Relaxed point defects in Ba4HfSb4 (P-43n)

Each is one defect in a periodic cell, named by the atoms that it adds and removes. Nearby atoms may have rearranged, and its site needn't be the most stable one. Unless it was free, the lattice is the bulk crystal's, which may come from another functional.

Ba in place of one Sb atom (Ba33Hf8Sb31, charge +3), relaxed in r2SCAN+rVV10:
72
Lattice="14.3873 0 0 0 14.3873 0 0 0 14.3873" pbc="T T T"
Hf 3.517 7.212 0.002
Hf 10.779 7.337 0.068
Ba 9.2 1.987 1.29
Ba 5.042 12.383 1.38
Sb 1.939 5.572 1.547
Sb 12.711 1.659 1.575
Sb 9.227 5.592 1.579
Sb 5.048 8.813 1.632
Sb 1.543 12.88 1.61
Sb 12.292 8.858 1.759
Ba 12.893 5.124 1.942
Ba 1.327 9.388 1.967
Sb 8.736 12.719 1.962
Sb 5.569 1.632 2.064
Ba 5.766 5.191 2.071
Ba 12.214 12.353 2.093
Ba 2.054 2.105 2.157
Ba 8.489 9.218 2.162
Hf 7.192 14.332 3.544
Ba 1.95 5.897 4.887
Ba 12.457 1.438 5.041
Sb 8.922 1.547 5.019
Ba 9.281 5.075 5.038
Ba 5.02 9.213 5.131
Sb 5.552 12.72 5.1
Ba 2.005 13.047 5.114
Ba 12.141 8.618 5.272
Sb 12.806 5.189 5.501
Sb 1.515 9.255 5.538
Sb 5.504 5.464 5.617
Sb 12.712 12.402 5.605
Ba 5.353 1.982 5.713
Sb 8.587 8.77 5.683
Sb 1.868 2.264 5.81
Ba 9.153 12.264 5.774
Hf 14.359 3.688 7.157
Hf 14.316 10.805 7.168
Hf 7.131 7.023 7.254
Ba 9.364 2.02 8.427
Ba 3.486 4.845 8.392
Ba 5.222 12.028 8.545
Sb 9.146 5.646 8.644
Sb 12.812 2.171 8.842
Sb 1.671 12.194 8.809
Sb 5.395 8.341 8.92
Sb 12.717 9.32 8.874
Sb 5.208 1.453 9.118
Ba 12.446 5.879 9.198
Ba 1.939 8.669 9.212
Sb 8.785 12.851 9.213
Ba 1.76 1.115 9.332
Ba 9.228 9.272 9.314
Ba 12.356 13.009 9.295
Ba 6.503 4.33 10.076
Hf 7.044 0.056 10.669
Sb 8.533 1.935 12.09
Ba 12.168 2.189 12.304
Ba 5.749 9.154 12.33
Ba 2.053 12.298 12.342
Sb 5.567 12.743 12.271
Ba 8.74 5.464 12.443
Ba 1.299 5.088 12.495
Ba 12.931 9.404 12.451
Sb 12.305 5.749 12.748
Sb 1.992 8.787 12.714
Sb 1.488 1.652 12.773
Sb 5.012 5.517 12.788
Sb 12.699 12.897 12.768
Sb 9.223 8.997 12.867
Ba 9.202 12.51 12.924
Ba 4.918 1.888 13.083
Hf 14.31 0.057 14.382

Ba in place of one Sb atom (Ba33Hf8Sb31, charge +5), relaxed in r2SCAN+rVV10:
72
Lattice="14.3873 0 0 0 14.3873 0 0 0 14.3873" pbc="T T T"
Hf 14.341 0.013 0.016
Hf 10.764 7.218 0.023
Sb 1.882 5.373 1.227
Ba 9.25 1.922 1.36
Ba 5.091 12.344 1.427
Sb 12.741 1.567 1.627
Sb 9.231 5.499 1.577
Sb 1.574 12.831 1.638
Sb 5.015 8.72 1.704
Sb 12.298 8.744 1.729
Ba 12.874 5.027 1.852
Ba 5.818 5.158 2.039
Ba 1.336 9.389 2.045
Sb 5.605 1.625 2.103
Ba 2.121 1.996 2.085
Ba 8.523 9.131 2.147
Ba 12.241 12.264 2.087
Sb 8.747 12.662 2.076
Hf 7.216 14.347 3.611
Ba 1.989 5.749 4.386
Ba 12.45 1.371 5.075
Sb 8.925 1.563 5.112
Ba 9.284 5.072 5.065
Ba 5.104 9.336 5.096
Ba 2.013 13.092 5.137
Ba 12.205 8.611 5.245
Sb 5.526 12.798 5.152
Sb 12.872 5.207 5.494
Sb 5.431 5.578 5.628
Sb 12.808 12.277 5.585
Sb 1.85 2.34 5.736
Sb 8.675 8.766 5.695
Sb 1.623 9.011 5.68
Ba 5.346 2.07 5.804
Ba 9.211 12.266 5.808
Hf 14.369 3.694 7.149
Hf 7.114 7.115 7.231
Hf 0.035 10.737 7.186
Ba 2.893 6.431 7.648
Ba 9.241 1.983 8.571
Ba 5.3 12.122 8.567
Sb 8.829 5.534 8.747
Sb 1.679 12.398 8.734
Sb 12.858 2.215 8.852
Sb 5.369 8.483 8.892
Sb 12.841 9.261 8.91
Sb 5.436 1.328 9.182
Ba 12.144 5.855 9.181
Ba 1.964 1.304 9.324
Ba 9.292 9.271 9.34
Sb 8.892 12.76 9.269
Ba 12.447 13.001 9.309
Ba 5.675 4.659 9.561
Ba 2.023 9.204 9.64
Hf 7.182 14.326 10.79
Sb 8.668 1.753 12.246
Ba 12.219 2.126 12.345
Ba 1.329 5.084 12.269
Sb 5.624 12.653 12.34
Ba 8.609 5.27 12.363
Ba 5.799 9.125 12.393
Ba 2.132 12.419 12.38
Ba 12.934 9.346 12.51
Sb 12.303 5.666 12.687
Sb 1.52 1.651 12.801
Sb 5.05 5.505 12.764
Sb 12.771 12.833 12.779
Sb 1.991 8.891 12.92
Sb 9.229 8.898 12.852
Ba 9.283 12.433 13.015
Ba 5.044 1.893 13.05
Hf 3.53 7.161 14.376

Ba in place of one Sb atom (Ba33Hf8Sb31, charge -1), loosely relaxed in r2SCAN+rVV10:
72
Lattice="14.3873 0 0 0 14.3873 0 0 0 14.3873" pbc="T T T"
Hf 10.799 7.209 0.003
Hf 3.619 7.228 0.062
Ba 9.332 1.981 1.344
Ba 5.098 12.439 1.326
Sb 12.841 1.62 1.589
Sb 9.241 5.544 1.594
Sb 1.995 5.672 1.644
Sb 5.109 8.914 1.645
Sb 1.637 12.837 1.585
Sb 12.337 8.801 1.651
Ba 1.383 9.36 1.893
Sb 8.839 12.644 1.924
Sb 5.706 1.633 2.021
Ba 12.948 5.083 1.973
Ba 2.194 2.175 2.136
Ba 8.546 9.168 2.057
Ba 12.309 12.323 2.072
Ba 5.76 5.225 2.4
Hf 7.298 14.285 3.484
Sb 8.98 1.499 5.023
Ba 1.755 5.965 5.034
Sb 5.577 12.606 4.992
Ba 12.528 1.436 5.084
Ba 9.293 5.069 5.128
Ba 5.038 9.2 5.128
Ba 1.973 13.028 5.071
Ba 12.193 8.627 5.187
Sb 1.525 9.337 5.444
Sb 12.738 5.167 5.549
Sb 8.637 8.673 5.53
Ba 5.424 1.558 5.621
Sb 1.801 2.169 5.628
Sb 12.692 12.38 5.594
Ba 9.165 12.214 5.754
Ba 4.199 4.298 6.96
Hf 0.034 3.649 7.21
Hf 7.067 7.135 7.21
Hf 14.355 10.828 7.163
Ba 9.175 2.149 8.471
Ba 5.225 12.292 8.527
Sb 1.662 12.365 8.731
Sb 12.752 2.085 8.761
Sb 8.743 5.615 8.784
Sb 5.63 8.852 8.839
Sb 12.77 9.277 8.82
Sb 1.598 5.197 8.925
Ba 2.142 8.605 9.06
Sb 5.535 1.819 9.176
Ba 12.301 5.825 9.162
Ba 9.244 9.285 9.233
Sb 8.824 12.85 9.167
Ba 1.99 1.409 9.308
Ba 12.387 13.031 9.266
Ba 5.276 5.439 9.916
Hf 7.169 0.099 10.676
Sb 8.824 1.662 12.249
Ba 2.106 12.285 12.237
Sb 5.609 12.792 12.227
Ba 12.332 2.109 12.257
Ba 8.691 5.199 12.308
Ba 5.839 9.236 12.34
Ba 13.032 9.302 12.373
Ba 1.412 5.12 12.474
Sb 2.158 8.759 12.641
Sb 12.361 5.623 12.731
Sb 1.651 1.637 12.791
Sb 9.297 8.866 12.756
Sb 12.832 12.82 12.771
Ba 9.307 12.45 12.882
Ba 5.139 1.953 13.014
Sb 5.315 5.475 13.203
Hf 0.05 0.04 14.376

Ba in place of one Sb atom (Ba33Hf8Sb31, charge -3), relaxed in r2SCAN+rVV10:
72
Lattice="14.3873 0 0 0 14.3873 0 0 0 14.3873" pbc="T T T"
Hf 3.614 7.215 0.054
Ba 9.274 1.99 1.371
Ba 5.067 12.419 1.382
Sb 12.759 1.595 1.528
Sb 9.211 5.569 1.584
Sb 12.323 8.799 1.647
Sb 5.126 8.886 1.65
Sb 1.574 12.803 1.585
Sb 2.036 5.645 1.744
Ba 12.948 5.079 1.946
Sb 5.575 1.677 2.036
Ba 1.377 9.305 1.977
Ba 2.064 2.093 2.063
Ba 8.567 9.183 2.096
Ba 12.291 12.299 2.065
Sb 8.764 12.743 2.063
Ba 5.762 5.221 2.163
Hf 7.147 0.016 3.591
Ba 12.352 1.36 5.043
Sb 8.796 1.612 5.122
Ba 9.266 5.097 5.088
Ba 5.057 9.258 5.14
Sb 5.507 12.791 5.133
Ba 1.963 12.955 5.075
Ba 1.978 5.707 5.209
Ba 12.267 8.57 5.199
Sb 12.72 5.12 5.413
Sb 1.656 1.987 5.534
Sb 1.561 9.179 5.546
Sb 8.782 8.811 5.569
Sb 12.7 12.305 5.569
Sb 5.529 5.612 5.704
Ba 5.162 2.122 5.842
Ba 9.143 12.312 5.811
Hf 14.235 3.45 7.023
Hf 7.226 7.213 7.198
Hf 14.364 10.776 7.168
Ba 9.121 2.1 8.584
Ba 5.22 12.33 8.598
Sb 12.583 1.959 8.682
Sb 8.913 5.64 8.776
Sb 5.638 8.82 8.805
Sb 12.806 9.207 8.816
Sb 1.653 12.321 8.773
Ba 2.081 5.105 9.146
Ba 12.385 5.715 9.08
Ba 1.847 1.355 9.19
Ba 2.145 8.768 9.159
Sb 5.475 1.577 9.258
Ba 9.325 9.282 9.296
Sb 8.841 12.782 9.274
Ba 12.38 12.964 9.285
Ba 5.525 5.105 9.426
Hf 7.183 0.013 10.796
Ba 12.354 2.138 12.18
Sb 8.802 1.677 12.311
Ba 8.653 5.222 12.295
Ba 5.792 9.158 12.295
Ba 13.046 9.225 12.349
Ba 2.117 12.304 12.277
Sb 5.629 12.708 12.347
Sb 1.591 1.591 12.73
Ba 1.437 5.103 12.687
Sb 12.326 5.612 12.702
Sb 2.096 8.774 12.733
Sb 9.251 8.882 12.799
Sb 12.799 12.738 12.765
Ba 5.052 2.009 12.939
Sb 5.172 5.545 12.875
Ba 9.298 12.446 12.994
Hf 14.371 14.384 14.338
Hf 10.789 7.207 14.374

Ba in place of one Sb atom (Ba33Hf8Sb31, charge +2, atomic moments summing to 0.3 μB), loosely relaxed in r2SCAN+rVV10:
72
Lattice="14.3873 0 0 0 14.3873 0 0 0 14.3873" pbc="T T T"
Hf 3.609 7.206 0.076
Ba 9.336 1.969 1.33
Ba 5.094 12.417 1.311
Sb 12.839 1.613 1.585
Sb 9.243 5.542 1.597
Sb 1.972 5.654 1.639
Sb 12.328 8.79 1.635
Sb 1.64 12.84 1.564
Sb 5.1 8.887 1.655
Ba 12.927 5.084 1.931
Ba 1.373 9.38 1.864
Sb 8.853 12.673 1.908
Ba 12.318 12.316 2.044
Sb 5.671 1.599 2.063
Ba 2.171 2.173 2.094
Ba 8.551 9.175 2.07
Ba 5.813 5.186 2.406
Hf 7.307 14.27 3.477
Sb 8.906 1.532 5.049
Ba 1.765 6.02 4.999
Sb 5.626 12.554 4.976
Ba 1.964 13.052 5.029
Ba 12.476 1.447 5.067
Ba 9.303 5.105 5.108
Ba 5.041 9.192 5.106
Ba 12.216 8.636 5.169
Sb 1.533 9.373 5.432
Sb 12.782 5.159 5.55
Sb 8.694 8.695 5.553
Sb 12.714 12.4 5.569
Ba 5.329 1.403 5.685
Sb 1.882 2.237 5.654
Ba 9.207 12.215 5.752
Ba 4.516 4.391 6.955
Hf 0.084 3.668 7.209
Hf 7.097 7.234 7.236
Hf 14.345 10.849 7.153
Ba 9.239 2.091 8.5
Ba 5.225 12.26 8.528
Sb 8.577 5.504 8.747
Sb 1.669 12.368 8.712
Sb 12.822 2.122 8.767
Sb 1.721 5.199 8.845
Sb 5.529 8.821 8.835
Sb 12.763 9.285 8.807
Ba 12.183 5.834 9.136
Ba 2.043 8.667 9.083
Sb 5.559 1.866 9.196
Sb 8.815 12.857 9.153
Ba 2.017 1.394 9.348
Ba 9.254 9.326 9.268
Ba 12.405 13.047 9.278
Ba 5.124 5.518 10.094
Hf 7.164 0.096 10.676
Sb 8.82 1.644 12.242
Ba 2.097 12.271 12.237
Sb 5.598 12.789 12.203
Ba 12.33 2.103 12.269
Ba 8.676 5.16 12.322
Ba 5.827 9.258 12.378
Ba 13.03 9.303 12.382
Ba 1.354 5.107 12.464
Sb 2.169 8.698 12.614
Sb 12.32 5.622 12.69
Sb 1.65 1.636 12.798
Sb 9.272 8.857 12.754
Sb 12.837 12.816 12.758
Ba 9.325 12.441 12.871
Ba 5.133 1.928 13.046
Sb 5.343 5.434 13.31
Hf 0.041 0.033 14.363
Hf 10.785 7.21 14.376

Ba in place of one Sb atom (Ba33Hf8Sb31, charge +4, atomic moments summing to 0.4 μB), relaxed in r2SCAN+rVV10:
72
Lattice="14.3873 0 0 0 14.3873 0 0 0 14.3873" pbc="T T T"
Hf 14.343 0.017 0.014
Hf 10.766 7.214 0.024
Sb 1.872 5.394 1.24
Ba 9.254 1.913 1.363
Ba 5.09 12.353 1.422
Sb 12.749 1.567 1.633
Sb 9.233 5.501 1.585
Sb 1.574 12.83 1.634
Sb 5.025 8.718 1.701
Sb 12.301 8.745 1.728
Ba 12.867 5.02 1.869
Ba 5.818 5.155 2.043
Ba 1.341 9.381 2.034
Sb 5.608 1.624 2.089
Ba 2.12 2.003 2.076
Ba 8.527 9.136 2.141
Ba 12.24 12.275 2.081
Sb 8.752 12.663 2.082
Hf 7.211 14.351 3.61
Ba 1.968 5.732 4.403
Ba 12.448 1.375 5.084
Sb 8.92 1.561 5.12
Ba 9.298 5.069 5.077
Ba 5.103 9.343 5.096
Ba 2.017 13.102 5.129
Ba 12.208 8.609 5.243
Sb 5.532 12.794 5.158
Sb 12.872 5.211 5.503
Sb 5.421 5.582 5.639
Sb 12.795 12.274 5.584
Sb 1.84 2.31 5.73
Sb 8.673 8.765 5.685
Sb 1.618 9.016 5.671
Ba 5.332 2.067 5.796
Ba 9.196 12.272 5.811
Hf 14.371 3.681 7.16
Hf 7.112 7.122 7.23
Hf 0.031 10.74 7.181
Ba 2.855 6.423 7.654
Ba 9.235 1.991 8.576
Ba 5.293 12.145 8.571
Sb 1.673 12.403 8.731
Sb 12.852 2.183 8.849
Sb 8.838 5.549 8.75
Sb 5.363 8.505 8.873
Sb 12.846 9.257 8.91
Sb 5.45 1.343 9.168
Ba 12.183 5.834 9.17
Ba 1.969 1.32 9.319
Ba 9.294 9.27 9.343
Sb 8.893 12.763 9.271
Ba 12.447 13.004 9.32
Ba 5.678 4.668 9.56
Ba 2.022 9.208 9.632
Hf 7.18 14.33 10.79
Sb 8.678 1.745 12.251
Ba 12.222 2.116 12.343
Ba 1.327 5.075 12.276
Sb 5.621 12.658 12.341
Ba 8.617 5.261 12.364
Ba 5.803 9.132 12.375
Ba 2.131 12.42 12.381
Ba 12.931 9.352 12.514
Sb 12.305 5.663 12.686
Sb 1.534 1.64 12.79
Sb 5.064 5.509 12.768
Sb 9.229 8.891 12.849
Sb 12.766 12.83 12.788
Sb 1.992 8.878 12.908
Ba 5.052 1.884 13.05
Ba 9.276 12.43 13.023
Hf 3.536 7.16 14.377

Ba in place of one Sb atom (Ba33Hf8Sb31, charge -2, atomic moments summing to 0.2 μB), loosely relaxed in r2SCAN+rVV10:
72
Lattice="14.3873 0 0 0 14.3873 0 0 0 14.3873" pbc="T T T"
Hf 3.616 7.219 0.049
Ba 9.272 1.989 1.365
Ba 5.069 12.422 1.382
Sb 12.758 1.599 1.526
Sb 9.219 5.56 1.581
Sb 5.133 8.884 1.643
Sb 1.573 12.797 1.574
Sb 2.043 5.639 1.728
Sb 12.331 8.789 1.653
Sb 5.587 1.681 2.033
Ba 12.941 5.085 1.961
Ba 1.378 9.309 1.975
Ba 2.083 2.082 2.079
Ba 8.574 9.189 2.095
Ba 12.28 12.289 2.069
Sb 8.765 12.743 2.062
Ba 5.778 5.225 2.174
Hf 7.153 0.015 3.588
Ba 12.37 1.361 5.039
Sb 8.814 1.606 5.112
Ba 9.268 5.091 5.088
Ba 5.047 9.273 5.132
Sb 5.506 12.798 5.123
Ba 1.96 12.97 5.074
Ba 1.957 5.734 5.186
Ba 12.26 8.573 5.199
Sb 12.712 5.122 5.43
Sb 1.664 2.003 5.538
Sb 1.555 9.193 5.527
Sb 8.768 8.815 5.574
Sb 12.696 12.308 5.571
Sb 5.503 5.599 5.727
Ba 5.17 2.101 5.825
Ba 9.14 12.309 5.807
Hf 14.255 3.472 7.047
Hf 7.22 7.212 7.197
Hf 14.358 10.769 7.162
Ba 9.137 2.092 8.566
Ba 5.233 12.321 8.58
Sb 12.622 1.968 8.72
Sb 8.916 5.631 8.764
Sb 5.643 8.807 8.82
Sb 12.802 9.209 8.816
Sb 1.663 12.288 8.764
Ba 2.103 5.11 9.089
Ba 12.386 5.739 9.098
Ba 1.852 1.292 9.224
Ba 2.148 8.755 9.171
Sb 5.455 1.57 9.253
Ba 9.319 9.29 9.296
Sb 8.844 12.797 9.268
Ba 12.388 12.957 9.272
Ba 5.567 5.088 9.434
Hf 7.173 0.019 10.786
Ba 12.321 2.118 12.206
Sb 8.78 1.693 12.305
Ba 8.654 5.236 12.301
Ba 5.805 9.169 12.301
Ba 13.045 9.236 12.347
Ba 2.112 12.306 12.277
Sb 5.621 12.717 12.338
Sb 1.579 1.593 12.748
Ba 1.389 5.095 12.689
Sb 12.302 5.607 12.71
Sb 2.1 8.787 12.741
Sb 9.256 8.888 12.802
Sb 12.795 12.747 12.758
Ba 5.04 2.005 12.94
Sb 5.162 5.546 12.868
Ba 9.303 12.445 12.995
Hf 14.364 14.38 14.344
Hf 10.787 7.214 14.383

Ba in place of one Hf atom (Ba33Hf7Sb32, charge -2), relaxed in r2SCAN+rVV10:
72
Lattice="14.3873 0 0 0 14.3873 0 0 0 14.3873" pbc="T T T"
Hf 14.373 -0.001 0.001
Ba 3.596 7.194 0.007
Hf 10.79 7.191 0
Ba 9.288 1.989 1.365
Ba 5.1 12.476 1.386
Sb 12.76 1.566 1.599
Sb 9.237 5.533 1.584
Sb 1.568 12.772 1.59
Sb 12.35 8.771 1.656
Sb 5.313 9.146 1.793
Ba 1.451 9.256 1.905
Ba 12.951 5.055 2.005
Sb 1.884 5.401 1.956
Sb 5.646 1.714 2.084
Ba 2.101 2.062 2.143
Ba 5.746 5.282 2.056
Ba 8.632 9.193 2.137
Ba 12.302 12.264 2.1
Sb 8.807 12.759 2.082
Hf 7.211 0.025 3.612
Ba 12.417 1.385 5.084
Sb 8.884 1.597 5.148
Ba 9.278 5.093 5.076
Ba 5.095 9.333 5.131
Ba 1.977 12.992 5.071
Ba 12.296 8.563 5.202
Sb 5.534 12.854 5.156
Ba 2.094 5.804 5.285
Sb 1.551 9.286 5.471
Sb 12.772 5.113 5.571
Sb 5.623 5.609 5.575
Sb 8.818 8.796 5.628
Sb 12.696 12.342 5.595
Sb 1.661 2.034 5.666
Ba 5.215 2.13 5.797
Ba 9.165 12.281 5.809
Hf 14.37 3.581 7.221
Hf 7.206 7.193 7.193
Hf 14.371 10.805 7.164
Ba 9.167 2.107 8.581
Ba 5.214 12.258 8.584
Sb 1.658 12.354 8.72
Sb 12.7 2.039 8.789
Sb 8.815 5.595 8.766
Sb 5.624 8.78 8.809
Sb 12.778 9.267 8.814
Sb 1.548 5.103 8.915
Ba 2.095 8.583 9.106
Sb 5.539 1.526 9.22
Ba 12.29 5.821 9.187
Sb 8.885 12.788 9.24
Ba 1.983 1.393 9.321
Ba 5.09 5.048 9.255
Ba 9.281 9.292 9.313
Ba 12.416 13 9.308
Hf 7.209 14.357 10.773
Ba 2.097 12.322 12.24
Sb 8.808 1.62 12.304
Ba 12.302 2.117 12.286
Ba 8.62 5.184 12.254
Ba 5.739 9.094 12.326
Sb 5.639 12.663 12.29
Sb 1.885 8.984 12.438
Ba 12.951 9.329 12.38
Ba 1.45 5.136 12.481
Sb 5.297 5.237 12.592
Sb 12.341 5.608 12.728
Sb 1.566 1.62 12.804
Sb 9.236 8.849 12.803
Sb 12.754 12.821 12.794
Ba 5.093 1.906 12.996
Ba 9.28 12.392 13.018

Hf in place of one Sb atom (Ba32Hf9Sb31, charge +1, atomic moments summing to 1.4 μB), relaxed in r2SCAN+rVV10:
72
Lattice="14.3873 0 0 0 14.3873 0 0 0 14.3873" pbc="T T T"
Hf 3.594 7.185 0.025
Ba 9.331 1.941 1.344
Ba 5.097 12.466 1.396
Sb 2.027 5.502 1.504
Sb 9.279 5.487 1.519
Sb 12.812 1.552 1.586
Sb 12.347 8.73 1.637
Sb 5.128 8.874 1.583
Sb 1.589 12.761 1.612
Ba 12.984 5.023 1.866
Ba 8.618 9.133 2.034
Sb 5.657 1.77 2.111
Ba 2.149 2.03 2.073
Ba 1.403 9.284 2.101
Ba 12.278 12.251 2.057
Sb 8.735 12.696 2.083
Ba 5.863 5.316 2.198
Hf 7.22 0.057 3.622
Ba 1.941 5.661 4.842
Ba 5.247 9.594 4.917
Ba 12.496 1.346 5.084
Sb 8.942 1.592 5.123
Ba 9.434 5.072 5.051
Ba 1.992 12.988 5.117
Ba 12.225 8.547 5.186
Sb 5.509 13.014 5.221
Sb 12.869 5.099 5.451
Sb 8.636 8.653 5.524
Sb 12.794 12.224 5.546
Sb 1.735 2.044 5.582
Sb 1.824 9.032 5.758
Ba 9.19 12.227 5.769
Ba 5.297 2.339 5.86
Hf 6.899 6.984 7.017
Hf 0.11 3.633 7.151
Hf 3.993 7.099 7.176
Hf 0.038 10.69 7.183
Ba 9.224 1.994 8.564
Sb 1.905 5.265 8.581
Sb 8.66 5.472 8.633
Ba 5.177 12.24 8.59
Sb 12.836 2.113 8.768
Sb 5.547 8.71 8.845
Sb 12.729 9.227 8.817
Sb 1.615 12.3 8.795
Ba 12.213 5.769 9.073
Sb 5.542 1.43 9.21
Ba 9.21 9.149 9.188
Sb 8.852 12.686 9.23
Ba 2.014 1.338 9.279
Ba 12.422 12.964 9.256
Ba 1.927 8.699 9.449
Ba 5.269 4.85 9.608
Hf 7.222 14.304 10.776
Ba 8.652 5.179 12.237
Sb 8.806 1.626 12.271
Ba 12.318 2.102 12.271
Ba 1.444 5.083 12.256
Ba 5.815 9.16 12.344
Ba 2.122 12.29 12.313
Sb 5.624 12.694 12.35
Ba 12.962 9.329 12.399
Sb 12.375 5.627 12.627
Sb 9.264 8.814 12.738
Sb 1.634 1.596 12.784
Sb 12.808 12.812 12.76
Sb 5.221 5.524 12.947
Sb 2.014 8.801 12.862
Ba 5.141 1.94 13.039
Ba 9.323 12.366 12.991
Hf 10.815 7.165 14.328
Hf 0.027 14.374 14.373

Hf in place of one Sb atom (Ba32Hf9Sb31, charge +3, atomic moments summing to 1.2 μB), loosely relaxed in r2SCAN+rVV10:
72
Lattice="14.3873 0 0 0 14.3873 0 0 0 14.3873" pbc="T T T"
Hf 3.579 7.216 0.019
Hf 10.783 7.25 0.005
Hf 14.364 0.012 0.056
Ba 9.323 2.007 1.33
Ba 5.066 12.492 1.342
Sb 2.006 5.559 1.546
Sb 9.259 5.567 1.621
Sb 5.039 8.931 1.618
Sb 1.581 12.799 1.63
Sb 12.818 1.62 1.692
Sb 12.295 8.825 1.668
Ba 1.33 9.341 1.872
Sb 8.766 12.712 1.913
Ba 12.952 5.109 1.968
Ba 8.519 9.203 2.029
Sb 5.683 1.723 2.105
Ba 2.151 2.095 2.141
Ba 12.243 12.333 2.117
Ba 5.805 5.307 2.333
Hf 7.29 14.352 3.519
Ba 1.877 5.987 4.91
Sb 9.038 1.516 5.063
Ba 9.436 5.067 5.119
Ba 5.006 9.337 5.085
Sb 5.584 12.769 5.056
Ba 1.985 12.941 5.094
Ba 12.572 1.477 5.192
Ba 12.195 8.599 5.191
Sb 1.487 9.323 5.439
Sb 8.597 8.632 5.506
Sb 12.688 12.403 5.638
Ba 5.591 1.891 5.727
Sb 12.953 5.156 5.691
Sb 1.867 2.067 5.768
Ba 9.156 12.214 5.755
Sb 5.118 5.42 6.032
Hf 7.043 7.129 7.204
Hf 14.297 10.783 7.183
Hf 0.299 3.739 7.408
Hf 3.325 3.629 7.55
Ba 5.145 12.272 8.529
Ba 9.321 2.147 8.553
Sb 8.713 5.614 8.788
Sb 5.587 8.844 8.809
Sb 12.706 9.236 8.821
Sb 1.64 12.138 8.83
Sb 12.889 2.226 8.931
Ba 2.069 8.402 8.971
Sb 8.687 12.971 9.147
Sb 5.148 1.938 9.197
Ba 12.132 5.837 9.204
Ba 9.199 9.361 9.259
Ba 12.319 13.043 9.283
Ba 1.734 1.046 9.623
Ba 5.288 5.419 9.831
Hf 6.989 0.215 10.621
Sb 8.67 1.744 12.182
Sb 5.515 12.882 12.186
Ba 5.79 9.279 12.339
Ba 12.261 2.146 12.396
Ba 1.389 5.043 12.351
Ba 8.666 5.258 12.356
Ba 12.986 9.346 12.374
Ba 2.05 12.175 12.359
Sb 2.091 8.643 12.544
Sb 12.359 5.664 12.74
Sb 9.261 8.91 12.764
Sb 12.765 12.878 12.766
Ba 9.225 12.513 12.853
Sb 1.617 1.64 12.967
Ba 5.069 2.04 13.113
Sb 5.304 5.534 13.132

Hf in place of one Sb atom (Ba32Hf9Sb31, charge +5, atomic moments summing to 1 μB), relaxed in r2SCAN+rVV10:
72
Lattice="14.3873 0 0 0 14.3873 0 0 0 14.3873" pbc="T T T"
Hf 3.635 7.171 0.036
Hf 10.873 7.179 0.01
Hf 0.053 14.372 0.02
Ba 9.368 1.87 1.367
Sb 2.053 5.456 1.445
Ba 5.154 12.419 1.395
Sb 9.299 5.467 1.544
Sb 12.843 1.539 1.632
Sb 5.214 8.78 1.632
Sb 1.643 12.76 1.629
Sb 12.405 8.682 1.746
Ba 13 4.987 1.887
Ba 5.839 5.152 2.026
Sb 5.704 1.64 2.087
Ba 2.188 1.985 2.072
Ba 8.691 9.113 2.12
Ba 1.47 9.302 2.141
Ba 12.36 12.235 2.078
Sb 8.826 12.632 2.138
Hf 7.286 14.375 3.627
Ba 1.886 5.53 4.731
Ba 9.302 5.052 4.944
Ba 5.422 9.538 4.894
Ba 12.529 1.317 5.087
Ba 2.069 13.01 5.111
Sb 8.962 1.586 5.155
Sb 5.6 12.892 5.222
Ba 12.337 8.525 5.263
Sb 1.708 2.044 5.628
Sb 12.781 5.067 5.553
Sb 5.394 5.61 5.603
Sb 12.94 12.151 5.572
Ba 5.255 2.049 5.8
Sb 8.86 8.637 5.807
Sb 1.984 8.986 5.82
Ba 9.328 12.274 5.804
Hf 0.117 3.641 7.178
Hf 3.672 7.182 7.23
Hf 7.029 7.175 7.198
Hf 0.153 10.68 7.247
Ba 9.314 1.923 8.563
Sb 1.901 5.393 8.627
Ba 5.276 12.209 8.606
Sb 1.733 12.299 8.804
Sb 12.892 2.193 8.859
Sb 12.822 9.291 8.91
Sb 5.446 8.555 8.999
Sb 5.59 1.434 9.184
Ba 12.488 5.885 9.169
Sb 8.978 12.812 9.246
Ba 2.047 1.331 9.314
Ba 12.559 13.035 9.335
Ba 9.318 9.424 9.373
Ba 5.302 4.78 9.532
Ba 1.935 8.841 9.755
Hf 7.27 14.359 10.799
Sb 8.807 1.746 12.254
Ba 12.339 2.104 12.342
Ba 1.461 5.056 12.346
Sb 5.705 12.689 12.323
Ba 2.193 12.36 12.37
Ba 8.624 5.228 12.469
Ba 5.878 9.189 12.479
Sb 12.373 5.644 12.65
Ba 13.008 9.375 12.552
Sb 1.64 1.599 12.798
Sb 5.174 5.531 12.805
Sb 9.317 8.857 12.834
Sb 12.835 12.823 12.795
Ba 5.141 1.907 13.04
Sb 2.049 8.891 13.035
Ba 9.364 12.451 13.044
